Relaxed structures: Fm-3m Au(100) on Pnma BaCO3(101)

13 cells of Au(100) on 2 of BaCO3(101), with [05-1] along [010]; the film is strained by +4.0% and +1.6% in the plane and −5.1% along its normal. The learned potential PET-MAD placed the film on the substrate, for up to three pairs of terminations. DFT then relaxed up to 6 Å on each side of the interface, with the rest of the substrate held and the rest of the film rigid, and the same atoms of each slab alone.

The interface (Au78Ba32C32O96), relaxed in r2SCAN+rVV10:
238
Lattice="10.6455 0 0 0 10.9029 0 0 0 44.8" pbc="T T F"
O 2.86 10.708 6.673
O 5.108 10.702 6.684
O 8.183 10.708 6.673
O 10.431 10.702 6.684
C 3.984 0.339 6.973
C 9.306 0.339 6.973
Ba 1.323 2.091 7.038
Ba 6.646 2.091 7.038
O 0.213 4.519 7.489
O 2.439 4.506 7.504
O 5.535 4.519 7.489
O 7.762 4.506 7.504
O 3.985 1.497 7.585
O 9.307 1.497 7.585
C 1.327 5.086 7.763
C 6.65 5.086 7.763
Ba 1.328 8.829 7.779
Ba 6.651 8.829 7.779
O 1.331 6.248 8.362
O 6.654 6.248 8.362
O 3.989 8.286 8.627
O 9.312 8.286 8.627
Ba 3.989 5.659 9.388
Ba 9.312 5.659 9.388
C 3.989 9.294 9.423
C 9.312 9.294 9.423
O 1.33 2.111 9.658
O 6.653 2.111 9.658
O 2.875 9.822 9.802
O 5.105 9.817 9.807
O 8.197 9.822 9.802
O 10.428 9.817 9.807
C 1.33 3.216 10.335
C 6.653 3.216 10.335
Ba 3.992 1.452 10.366
Ba 9.315 1.452 10.366
O 2.446 3.745 10.692
O 7.769 3.745 10.692
O 0.215 3.75 10.686
O 5.538 3.75 10.686
O 2.871 7.011 11.706
O 5.113 7.011 11.706
O 8.194 7.011 11.706
O 10.436 7.011 11.706
Ba 1.331 9.323 12.029
Ba 6.653 9.323 12.029
C 3.992 7.542 12.078
C 9.315 7.542 12.078
O 0.21 0.952 12.57
O 2.452 0.952 12.57
O 5.532 0.952 12.57
O 7.774 0.952 12.57
O 3.992 8.628 12.782
O 9.315 8.628 12.782
C 1.331 1.482 12.944
C 6.653 1.482 12.944
Ba 1.331 5.095 12.89
Ba 6.653 5.095 12.89
O 1.331 2.512 13.728
O 6.653 2.512 13.728
O 3.992 4.622 13.798
O 9.315 4.622 13.798
Ba 3.992 2.038 14.636
Ba 9.315 2.038 14.636
C 3.992 5.652 14.582
C 9.315 5.652 14.582
O 1.331 9.408 14.744
O 6.653 9.408 14.744
O 2.871 6.181 14.956
O 5.113 6.181 14.956
O 8.194 6.181 14.956
O 10.436 6.181 14.956
C 1.331 10.495 15.448
C 6.653 10.495 15.448
Ba 3.992 8.714 15.497
Ba 9.315 8.714 15.497
O 0.21 0.122 15.82
O 2.452 0.122 15.82
O 5.532 0.122 15.82
O 7.774 0.122 15.82
O 2.871 3.404 16.836
O 5.113 3.404 16.836
O 8.194 3.404 16.836
O 10.436 3.404 16.836
C 3.992 3.935 17.208
C 9.315 3.935 17.208
Ba 1.331 5.716 17.159
Ba 6.653 5.716 17.159
O 0.21 8.248 17.7
O 2.452 8.248 17.7
O 5.532 8.248 17.7
O 7.774 8.248 17.7
O 3.992 5.021 17.912
O 9.315 5.021 17.912
Ba 1.331 1.488 18.02
Ba 6.653 1.488 18.02
C 1.331 8.778 18.074
C 6.653 8.778 18.074
O 3.992 1.014 18.928
O 9.315 1.014 18.928
O 1.331 9.807 18.858
O 6.653 9.807 18.858
C 3.992 2.044 19.712
C 9.315 2.044 19.712
Ba 3.992 9.334 19.766
Ba 9.315 9.334 19.766
O 1.331 5.801 19.874
O 6.653 5.801 19.874
O 2.871 2.574 20.086
O 5.113 2.574 20.086
O 8.194 2.574 20.086
O 10.436 2.574 20.086
Ba 3.992 5.106 20.627
Ba 9.315 5.106 20.627
C 1.331 6.887 20.578
C 6.653 6.887 20.578
O 5.538 7.413 20.948
O 0.212 7.409 20.951
O 2.446 7.409 20.957
O 7.772 7.406 20.956
O 2.869 10.69 21.949
O 8.197 10.701 21.941
O 5.105 10.684 21.962
O 10.432 10.666 22.003
C 3.986 0.324 22.293
C 9.313 0.323 22.305
Ba 1.336 2.102 22.261
Ba 6.652 2.104 22.251
O 3.987 1.449 22.937
O 9.317 1.451 22.942
O 0.211 4.624 22.899
O 2.449 4.633 22.885
O 7.789 4.618 22.906
O 5.553 4.666 22.85
Ba 6.662 8.771 23.245
C 1.331 5.144 23.277
C 6.671 5.157 23.264
Ba 1.323 8.755 23.267
O 1.33 6.147 24.087
O 6.675 6.16 24.074
O 3.991 8.221 24.158
O 9.317 8.197 24.231
C 3.995 9.336 24.834
Ba 4.013 5.704 24.924
C 9.32 9.3 24.925
O 6.738 2.093 24.969
O 1.323 2.163 25.027
Ba 9.321 5.669 24.956
O 2.883 9.917 25.104
O 8.221 9.926 25.129
O 5.113 9.867 25.175
O 10.44 9.782 25.344
Ba 4.016 1.397 25.563
Ba 9.359 1.387 25.565
C 1.382 3.25 25.727
C 6.659 3.188 25.65
O 5.532 3.727 25.878
O 2.539 3.733 26.028
O 7.768 3.698 26.112
O 0.296 3.813 26.123
Au 7.467 4.65 28.246
Au 0.047 9.409 28.236
Au 0.835 5.364 28.274
Au 4.949 6.155 28.322
Au 9.084 7.022 28.263
Au 2.533 7.734 28.262
Au 6.601 8.56 28.313
Au 1.673 0.94 28.4
Au 3.406 3.542 28.375
Au 4.122 10.171 28.368
Au 8.171 0.145 28.46
Au 5.759 1.687 28.486
Au 9.952 2.609 28.545
Au 5.436 3.979 30.196
Au 9.486 4.825 30.233
Au 2.912 5.639 30.232
Au 0.476 7.324 30.232
Au 10.276 0.512 30.321
Au 3.687 1.432 30.301
Au 7.814 2.357 30.259
Au 1.349 3.181 30.274
Au 7.043 6.474 30.259
Au 4.546 8.128 30.298
Au 8.663 8.959 30.285
Au 2.072 9.764 30.267
Au 6.161 10.566 30.356
Au 8.226 0.19 32.22
Au 1.675 1.016 32.215
Au 5.785 1.854 32.19
Au 9.896 2.695 32.181
Au 3.367 3.547 32.2
Au 7.426 4.378 32.202
Au 0.867 5.215 32.198
Au 4.961 6.026 32.193
Au 9.08 6.872 32.211
Au 2.51 7.697 32.213
Au 6.615 8.511 32.222
Au 0.056 9.369 32.218
Au 4.11 10.238 32.222
Au 10.289 0.586 34.145
Au 3.738 1.425 34.145
Au 7.833 2.264 34.145
Au 1.282 3.102 34.145
Au 5.376 3.941 34.145
Au 9.47 4.78 34.145
Au 2.919 5.618 34.145
Au 7.014 6.457 34.145
Au 0.463 7.296 34.145
Au 4.557 8.134 34.145
Au 8.652 8.973 34.145
Au 2.1 9.812 34.145
Au 6.195 10.65 34.145
Au 8.242 0.164 36.117
Au 1.691 1.002 36.117
Au 5.785 1.841 36.117
Au 9.88 2.68 36.117
Au 3.329 3.518 36.117
Au 7.423 4.357 36.117
Au 0.872 5.196 36.117
Au 4.966 6.034 36.117
Au 9.061 6.873 36.117
Au 2.51 7.712 36.117
Au 6.604 8.55 36.117
Au 0.053 9.389 36.117
Au 4.147 10.228 36.117
Au 10.291 0.584 38.049
Au 3.74 1.422 38.049
Au 7.835 2.261 38.049
Au 1.284 3.1 38.049
Au 5.378 3.938 38.049
Au 9.472 4.777 38.049
Au 2.921 5.616 38.049
Au 7.016 6.455 38.049
Au 0.465 7.293 38.049
Au 4.559 8.132 38.049
Au 8.653 8.97 38.049
Au 2.102 9.809 38.049
Au 6.197 10.648 38.049

The strained slab of Fm-3m Au(100) alone (Au78), relaxed in r2SCAN+rVV10:
78
Lattice="10.6455 0 0 0 10.9029 0 0 0 23.04" pbc="T T F"
Au 8.244 0.167 6.728
Au 1.693 1.005 6.728
Au 5.787 1.844 6.728
Au 9.882 2.683 6.728
Au 3.33 3.521 6.728
Au 7.425 4.36 6.728
Au 0.874 5.199 6.728
Au 4.968 6.037 6.728
Au 9.063 6.876 6.728
Au 2.512 7.715 6.728
Au 6.606 8.553 6.728
Au 0.055 9.392 6.728
Au 4.149 10.231 6.728
Au 10.291 0.586 8.635
Au 3.74 1.425 8.635
Au 7.834 2.263 8.635
Au 1.283 3.102 8.635
Au 5.378 3.941 8.635
Au 9.472 4.779 8.635
Au 2.921 5.618 8.635
Au 7.015 6.457 8.635
Au 0.464 7.295 8.635
Au 4.559 8.134 8.635
Au 8.653 8.973 8.635
Au 2.102 9.811 8.635
Au 6.197 10.65 8.635
Au 8.244 0.167 10.565
Au 1.692 1.005 10.565
Au 5.787 1.844 10.565
Au 9.881 2.683 10.565
Au 3.33 3.521 10.565
Au 7.425 4.36 10.565
Au 0.874 5.199 10.565
Au 4.968 6.037 10.565
Au 9.062 6.876 10.565
Au 2.511 7.715 10.565
Au 6.606 8.553 10.565
Au 0.055 9.392 10.565
Au 4.149 10.231 10.565
Au 10.291 0.586 12.503
Au 3.74 1.425 12.503
Au 7.834 2.263 12.503
Au 1.283 3.102 12.503
Au 5.378 3.941 12.503
Au 9.472 4.779 12.503
Au 2.921 5.618 12.503
Au 7.015 6.457 12.503
Au 0.464 7.295 12.503
Au 4.559 8.134 12.503
Au 8.653 8.973 12.503
Au 2.102 9.811 12.503
Au 6.196 10.65 12.503
Au 8.243 0.163 14.475
Au 1.692 1.002 14.475
Au 5.786 1.84 14.475
Au 9.881 2.679 14.475
Au 3.33 3.518 14.475
Au 7.424 4.356 14.475
Au 0.873 5.195 14.475
Au 4.968 6.034 14.475
Au 9.062 6.872 14.475
Au 2.511 7.711 14.475
Au 6.605 8.55 14.475
Au 0.054 9.389 14.475
Au 4.149 10.227 14.475
Au 10.293 0.583 16.407
Au 3.741 1.422 16.407
Au 7.836 2.261 16.407
Au 1.285 3.099 16.407
Au 5.379 3.938 16.407
Au 9.474 4.777 16.407
Au 2.923 5.615 16.407
Au 7.017 6.454 16.407
Au 0.466 7.293 16.407
Au 4.56 8.131 16.407
Au 8.655 8.97 16.407
Au 2.104 9.809 16.407
Au 6.198 10.647 16.407
